Relaxed structures: amorphous Si86B14 oxynitride with 86% N

A learned potential made each cell by melting and quenching, and DFT then relaxed it at 0 K.

A cell of the glass, with its volume free (B6N50O8Si37), relaxed in r2SCAN+rVV10:
101
Lattice="10.3416 0 0 0 10.3416 0 0 0 10.3416" pbc="T T T"
B 9.729 3.076 0.009
N 5.32 8.386 0.082
N 5.747 3.276 0.219
N 3.245 0.104 0.278
O 8.937 1.985 0.34
Si 2.07 3.918 0.28
Si 1.298 6.742 0.37
N 8.272 7.028 0.507
Si 9.874 0.651 0.635
N 6.442 0.51 0.739
Si 6.507 7.244 0.655
N 2.71 7.691 0.72
B 5.853 4.604 0.84
N 0.531 3.366 0.87
Si 6.049 2.026 1.387
Si 5.669 9.429 1.399
O 2.924 4.174 1.644
N 0.427 6.071 1.752
Si 9.052 6.362 1.881
Si 3.487 0.526 1.951
N 4.552 1.852 2.13
N 6.642 8.231 2.105
Si 0.176 4.356 2.247
N 9.901 0.759 2.34
N 8.785 4.671 2.304
Si 3.255 7.952 2.335
N 5.972 4.768 2.385
N 4.239 9.421 2.429
N 7.28 2.311 2.557
Si 3.414 2.964 2.679
Si 7.377 3.969 3.023
B 7.675 8.507 3.003
Si 8.346 1.084 3.133
N 2.431 1.436 3.132
N 3.871 6.621 3.227
N 8.597 7.388 3.205
N 0.96 3.461 3.535
O 2.054 8.134 3.481
Si 0.56 1.55 3.551
Si 4.823 5.298 3.644
N 7.661 9.874 3.665
N 3.788 3.939 4.005
N 9.226 2.01 4.417
Si 2.781 7.053 4.53
Si 2.198 4.012 4.707
Si 9.09 6.79 4.688
N 0.986 0.293 4.764
N 7.435 4.079 4.755
N 9.84 5.196 4.941
Si 2.508 1.02 5.029
Si 9.065 3.683 5.203
N 5.434 5.875 5.205
N 2.08 5.641 5.311
N 0.077 7.65 5.333
Si 7.324 9.824 5.376
N 2.216 2.612 5.72
Si 0.24 9.355 5.704
N 3.546 7.881 5.8
N 6.968 1.094 5.925
Si 6.887 5.273 5.854
N 7.937 6.631 5.892
Si 8.702 1.354 6.005
Si 0.569 6.103 5.97
N 3.627 0.295 6.09
Si 5.141 7.37 6.095
N 6.29 8.698 6.063
N 9.019 10.003 6.076
N 9.092 2.849 6.746
Si 2.972 9.133 6.854
O 1.338 9.168 6.875
B 1.924 2.577 7.134
B 3.681 1.14 7.321
Si 6.409 1.163 7.541
N 10.18 5.901 7.54
Si 8.477 6.329 7.489
O 1.415 3.731 7.645
N 7.221 5.033 7.632
N 5.531 7.097 7.782
Si 6.643 8.459 7.789
N 2.331 1.399 7.874
N 4.837 1.789 7.954
B 8.651 2.913 8.167
N 8.177 7.787 8.342
O 4.653 4.473 8.41
N 3.468 9.048 8.385
N 6.608 10.016 8.415
N 7.653 1.883 8.545
Si 0.489 4.702 8.54
Si 5.829 5.596 8.568
N 9.506 3.689 9.096
Si 4.603 3.041 9.203
Si 2.365 1.168 9.578
Si 7.51 0.468 9.657
N 1.601 5.328 9.724
Si 9.049 8.148 9.793
N 3.031 2.75 9.884
O 0.284 7.757 9.903
Si 3.651 8.796 9.961
O 0.854 0.88 10.1
N 8.872 9.834 10.179
N 5.955 5.748 10.333

A cell of the glass, with its volume free (B6N50O8Si37), relaxed in r2SCAN+rVV10:
101
Lattice="10.2812 0 0 0 10.2812 0 0 0 10.2812" pbc="T T T"
N 5.444 1.714 0.111
N 2.621 2.178 0.097
Si 6.957 2.624 0.063
Si 5.768 5.194 0.062
Si 1.447 0.959 0.165
N 8.543 2.131 0.433
N 0.721 3.979 0.541
N 3.933 4.186 0.539
N 8.927 8.211 0.518
Si 10.068 6.956 0.629
N 1.312 7.77 0.584
N 6.396 8.895 0.707
Si 4.918 8.001 0.782
Si 4.082 2.418 0.884
N 6.876 4.137 0.874
N 5.086 6.351 1.168
Si 7.842 8.897 1.613
N 0.562 0.786 1.744
Si 9.182 1.418 1.825
Si 3.938 5.296 1.939
N 9.841 6.01 2.019
Si 2.148 7.665 2.045
N 3.722 8.464 1.983
Si 0.853 4.857 2.084
N 2.33 5.879 2.198
N 8.045 0.224 2.261
O 3.857 2.215 2.517
Si 7.515 3.722 2.463
N 9.001 2.851 2.838
N 6.39 2.426 2.85
N 7.843 7.921 3.06
N 1.236 8.587 3.171
Si 0.94 0.024 3.29
Si 6.851 0.829 3.338
N 4.776 4.62 3.325
N 7.499 5.221 3.346
Si 8.729 6.458 3.267
O 0.744 4.006 3.492
Si 4.417 8.735 3.517
Si 4.918 2.918 3.574
N 5.799 9.736 3.585
B 10.041 3.083 3.838
Si 5.995 5.574 4.137
N 5.414 7.235 4.176
O 2.003 0.888 4.25
Si 6.75 8.44 4.286
N 9.884 9.948 4.401
Si 0.313 8.347 4.616
N 9.722 6.86 4.668
N 3.428 8.526 4.827
N 7.445 1.208 4.923
N 10.168 2.266 5.027
N 5.225 2.503 5.245
Si 9.1 0.902 5.327
Si 3.992 6.997 5.424
N 2.91 5.804 5.472
Si 1.489 1.844 5.558
B 6.687 2.257 5.587
O 8.792 4.939 5.703
B 9.815 5.834 5.68
O 7.286 8.831 5.749
N 6.377 5.323 5.795
N 2.505 3.165 5.91
B 7.555 4.504 5.941
O 1.266 8.536 5.932
B 2.577 8.921 5.924
N 7.477 3.152 6.436
Si 4.081 2.884 6.527
Si 2.096 4.831 6.541
N 0.511 5.55 6.666
N 8.921 0.393 6.984
N 1.404 0.912 7.017
N 4.759 7.053 6.955
N 3.31 9.337 7.109
Si 7.542 9.626 7.179
O 4.461 4.246 7.317
Si 5.491 5.543 7.327
N 4.082 1.679 7.789
B 7.933 3.165 7.825
Si 2.833 0.46 7.919
Si 0.052 0.384 7.982
Si 3.844 7.974 8.013
N 6.254 10.276 8.149
Si 0.109 5.099 8.267
N 7.65 8.326 8.316
N 9.174 3.781 8.449
N 1.794 4.481 8.421
O 2.416 7.38 8.54
Si 5.582 1.485 8.63
N 0.101 9.022 8.567
N 6.921 2.582 8.65
N 6.175 5.558 8.827
Si 9.095 7.997 9.057
Si 6.304 8.936 9.249
N 0.26 1.474 9.334
N 9.817 6.416 9.27
Si 1.559 8.512 9.349
N 4.724 8.303 9.393
N 2.339 10.06 9.518
Si 9.779 2.929 9.818
Si 2.269 3.823 9.93

A cell of the glass, with its volume free (B6N50O8Si37), relaxed in r2SCAN+rVV10:
101
Lattice="10.3626 0 0 0 10.3626 0 0 0 10.3626" pbc="T T T"
N 4.979 0.925 0.043
Si 6.078 5.188 0.03
Si 3.199 1.149 0.148
O 2.892 8.258 0.134
Si 6.184 10.118 0.286
N 5.795 8.432 0.41
O 1.16 4.09 0.503
N 8.565 7.791 0.509
N 5.866 3.605 0.724
Si 9.873 6.688 0.705
B 8.503 0.02 0.759
N 9.795 0.251 1.136
Si 10.126 3.652 1.229
N 6.758 6.026 1.342
Si 2.512 7.543 1.494
Si 7.063 7.768 1.499
N 0.93 6.926 1.607
N 2.532 1.313 1.722
O 3.582 6.347 1.738
N 7.266 10.047 1.656
N 9.503 5.286 1.928
N 0.325 2.608 2.495
Si 5.981 3.446 2.453
Si 10.108 0.945 2.637
Si 7.799 5.638 2.673
N 2.612 8.664 2.706
Si 2.032 2.803 2.766
Si 2.476 0.011 2.853
N 2.008 4.544 2.878
Si 0.681 5.737 2.861
Si 7.118 0.631 3.037
N 5.841 1.841 3.042
O 4.734 4.304 3.01
Si 3.529 5.382 3.048
N 8.577 1.484 3.212
N 7.432 4.056 3.293
N 7.59 7.323 3.268
O 5.191 8.025 3.49
N 3.951 10.338 3.723
N 1.022 0.204 3.805
Si 3.761 8.621 3.972
Si 4.554 1.439 4.162
N 3.067 2.4 4.155
Si 8.442 2.88 4.157
N 0.204 6.073 4.443
Si 6.522 8.253 4.389
N 6.891 9.958 4.377
N 3.499 6.274 4.452
N 9.504 3.527 5.319
Si 1.398 9.643 5.317
O 7.843 1.865 5.498
B 0.232 7.016 5.582
N 3.055 8.771 5.56
Si 2.813 2.946 5.728
Si 0.247 4.792 5.695
N 0.241 8.426 5.728
Si 6.787 0.571 5.766
N 5.327 1.539 5.755
Si 3.246 5.425 5.834
N 1.877 4.304 5.894
O 4.241 3.903 6.033
N 5.892 8.132 6.053
Si 4.192 7.993 6.647
Si 5.501 2.974 6.681
Si 8.534 2.953 6.742
N 6.999 3.825 6.749
N 0.218 6.151 6.772
N 1.093 0.069 6.862
O 2.902 1.904 6.941
N 3.733 6.359 7.143
N 7.208 10.065 7.14
B 6.712 8.704 7.176
Si 0.293 8.989 7.396
N 9.466 3.931 7.844
Si 1.852 1.133 7.946
N 8.779 1.554 7.898
B 6.654 4.068 8.146
B 8.284 0.166 8.154
Si 0.957 6.314 8.328
N 1.399 8.004 8.329
N 4.26 8.594 8.287
N 9.313 9.311 8.303
N 5.538 3.142 8.408
N 6.922 7.925 8.4
B 3.674 5.824 8.523
N 1.082 2.411 8.794
N 2.332 5.236 8.802
Si 9.758 2.534 8.866
Si 2.717 8.867 9.03
N 7.217 4.968 9.101
N 2.489 0.192 9.242
Si 8.893 4.757 9.181
Si 5.409 7.691 9.243
Si 8.232 8.557 9.348
N 10.014 6.042 9.487
N 4.813 6.052 9.468
Si 2.023 3.692 9.555
N 7.721 10.268 9.746
Si 5.064 2.616 9.95
N 3.373 2.786 9.993
N 9.117 3.327 10.291

A cell of the glass, with its volume free (B6N50O8Si37), relaxed in r2SCAN+rVV10:
101
Lattice="10.2832 0 0 0 10.2832 0 0 0 10.2832" pbc="T T T"
N 4.186 1.385 0.142
N 1.684 10.074 0.05
Si 0.708 6.803 0.331
Si 7.792 0.911 0.423
Si 7.493 3.652 0.676
N 3.76 4.915 0.741
N 5.777 3.196 0.924
Si 3.766 7.338 0.857
N 3.801 9.082 0.94
N 8.513 2.336 1.173
N 2.012 7.355 1.442
N 5.273 6.889 1.492
Si 6.244 8.452 1.485
Si 2.072 9.167 1.514
Si 8.712 9.197 1.537
N 7.289 5.026 1.619
Si 5.471 5.173 1.586
N 7.231 10.121 1.611
N 10.065 6.263 1.654
N 7.866 7.741 1.713
Si 4.584 2.005 1.782
Si 8.394 6.218 2.117
N 10.256 9.372 2.143
O 3.129 2.665 2.188
Si 3.174 4.287 2.223
B 0.718 0.13 2.748
Si 9.345 2.345 2.715
O 0.42 1.463 2.793
O 1.954 5.062 2.858
O 9.781 3.883 3.013
N 4.634 4.624 3.01
Si 1.098 6.488 2.962
N 2.129 9.966 3.025
N 5.34 1.311 3.165
N 5.791 8.604 3.313
O 7.549 6.056 3.889
N 8.441 1.745 4.021
Si 5.275 10.055 4.11
Si 6.72 1.867 4.207
B 9.83 4.596 4.195
N 10.243 5.941 4.183
Si 6.396 7.333 4.314
N 1.746 7.535 4.369
Si 4.993 4.546 4.628
Si 2.388 9.179 4.551
N 6.437 3.57 4.664
B 9.321 1.08 5.045
N 6.525 0.398 5.097
N 5.297 6.234 5.094
Si 7.559 4.761 5.184
N 3.97 9.699 5.236
N 9.116 4.189 5.387
N 9.147 9.977 5.398
Si 0.696 6.677 5.543
N 7.312 7.941 5.613
N 3.921 3.947 5.837
N 1.472 9.862 5.777
N 0.007 1.866 5.868
Si 7.565 9.597 5.861
B 4.763 6.793 6.344
N 1.248 5.323 6.478
Si 0.04 9.257 6.461
Si 9.32 3.024 6.638
Si 2.897 5.074 6.592
O 3.441 6.589 6.594
Si 1.241 0.992 6.743
N 7.201 5.303 6.812
N 10.209 7.605 6.77
Si 3.935 0.213 6.872
N 5.169 1.41 7.125
N 2.778 1.585 7.112
N 7.684 2.626 7.115
Si 7.162 7.017 7.084
Si 4.092 2.798 7.199
N 5.52 7.396 7.39
N 7.372 9.959 7.549
Si 6.799 1.258 7.696
N 0.301 0.002 7.868
Si 6.877 4 7.903
Si 0.976 4.789 8.096
N 10.053 3.528 8.164
N 2.765 4.318 8.172
B 9.659 7.247 8.231
N 8.2 7.554 8.318
N 5.258 3.568 8.415
N 3.887 9.551 8.358
O 9.765 5.732 8.464
B 9.111 4.491 8.752
Si 4.839 8.128 8.769
Si 7.588 8.993 8.984
N 7.823 4.281 9.342
N 6.801 1.473 9.431
N 3.752 6.951 9.441
N 0.234 7.864 9.374
Si 0.309 9.609 9.405
Si 3.196 5.343 9.516
Si 5.374 2.388 9.715
O 1.456 5.5 9.742
N 6.145 8.627 9.856
Si 3.41 10.193 9.928
N 8.866 9.842 10.036
